Relaxed point defects in AlHf4N3 (P63/mmc)

Each is one defect in a periodic cell, named by the atoms that it adds and removes. Nearby atoms may have rearranged, and its site needn't be the most stable one. Unless it was free, the lattice is the bulk crystal's, which may come from another functional.

One interstitial N atom (Al14Hf56N43), relaxed in r2SCAN with the lattice free:
113
Lattice="6.3855 5.53 0 1.5964 -8.2951 0 0 0 -24.7134" pbc="T T T"
Hf 1.599 -6.454 -23.37
Hf 3.194 -3.688 -23.362
Hf 6.387 -3.687 -23.37
Hf 1.597 -0.924 -23.37
Hf 4.79 -0.922 -23.362
Hf 3.195 1.842 -23.362
Hf 6.386 1.841 -23.362
N 1.599 -4.611 -22.129
N 4.79 -4.608 -22.129
N 3.192 -1.845 -22.129
N 6.386 -1.846 -22.132
N 1.597 0.921 -22.132
N 4.79 0.92 -22.13
N 6.388 3.685 -22.132
Hf 3.193 -5.532 -20.816
Hf 1.598 -2.765 -20.816
Hf 4.791 -2.767 -20.816
Hf 0.001 -0.001 -20.823
Hf 3.194 -0.003 -20.821
Hf 6.387 0 -20.821
Hf 4.789 2.764 -20.821
Al 1.594 -6.456 -18.541
Al 3.194 -3.688 -18.541
Al 6.391 -3.69 -18.541
Al 1.597 -0.918 -18.541
Al 4.791 -0.923 -18.541
Al 3.194 1.842 -18.541
Al 6.386 1.842 -18.541
Hf 3.193 -5.532 -16.266
Hf 1.598 -2.765 -16.266
Hf 4.791 -2.767 -16.266
Hf 0.001 -0.001 -16.259
Hf 3.194 -0.003 -16.26
Hf 6.387 0 -16.26
Hf 4.789 2.764 -16.26
N 1.599 -4.611 -14.952
N 4.79 -4.608 -14.952
N 3.192 -1.845 -14.952
N 4.79 0.92 -14.952
N 6.386 -1.846 -14.95
N 1.597 0.921 -14.95
N 6.388 3.685 -14.95
Hf 1.599 -6.454 -13.711
Hf 3.194 -3.688 -13.72
Hf 6.387 -3.687 -13.711
Hf 1.597 -0.924 -13.711
Hf 4.79 -0.922 -13.72
Hf 3.195 1.842 -13.72
Hf 6.386 1.841 -13.72
N 3.195 -5.534 -12.365
N 1.595 -2.767 -12.365
N 4.791 -2.764 -12.365
N 0.001 -0.001 -12.365
N 3.193 -0.001 -12.363
N 6.386 -0.002 -12.363
N 4.791 2.764 -12.363
Hf 1.598 -4.6 -11.01
Hf 4.781 -4.614 -11.01
Hf 3.202 -1.85 -11.01
Hf 6.389 -1.848 -10.998
Hf 1.593 0.92 -10.998
Hf 4.79 0.92 -11.012
Hf 6.389 3.689 -10.998
N 1.597 -6.468 -9.769
N 3.194 -3.688 -9.78
N 6.4 -3.681 -9.769
N 1.585 -0.915 -9.769
N 4.795 -0.924 -9.778
N 3.191 1.838 -9.778
N 6.385 1.847 -9.778
Hf 3.2 -5.528 -8.479
Hf 1.598 -2.774 -8.479
Hf 4.784 -2.763 -8.479
Hf 3.202 -0.003 -8.474
Hf 6.384 0.006 -8.474
Hf 4.785 2.757 -8.474
Hf 0.001 -0.001 -8.326
Al 1.612 -4.655 -6.184
Al 4.823 -4.575 -6.184
Al 3.147 -1.834 -6.184
Al 6.285 -1.8 -6.184
N 0.001 -0.001 -6.184
Al 4.79 0.92 -6.184
Al 1.687 0.986 -6.184
Al 6.399 3.575 -6.184
Hf 0.001 -0.001 -4.042
Hf 3.2 -5.528 -3.89
Hf 1.598 -2.774 -3.89
Hf 4.784 -2.763 -3.89
Hf 3.202 -0.003 -3.894
Hf 6.384 0.006 -3.894
Hf 4.785 2.757 -3.894
N 1.597 -6.468 -2.599
N 3.194 -3.688 -2.588
N 6.4 -3.681 -2.599
N 1.585 -0.915 -2.599
N 4.795 -0.924 -2.59
N 3.191 1.838 -2.59
N 6.385 1.847 -2.59
Hf 1.598 -4.6 -1.359
Hf 4.781 -4.614 -1.359
Hf 3.202 -1.85 -1.359
Hf 6.389 -1.848 -1.37
Hf 1.593 0.92 -1.37
Hf 4.79 0.92 -1.356
Hf 6.389 3.689 -1.37
N 3.195 -5.534 -0.003
N 1.595 -2.767 -0.003
N 4.791 -2.764 -0.003
N 0.001 -0.001 -0.003
N 3.193 -0.001 -0.006
N 6.386 -0.002 -0.006
N 4.791 2.764 -0.006
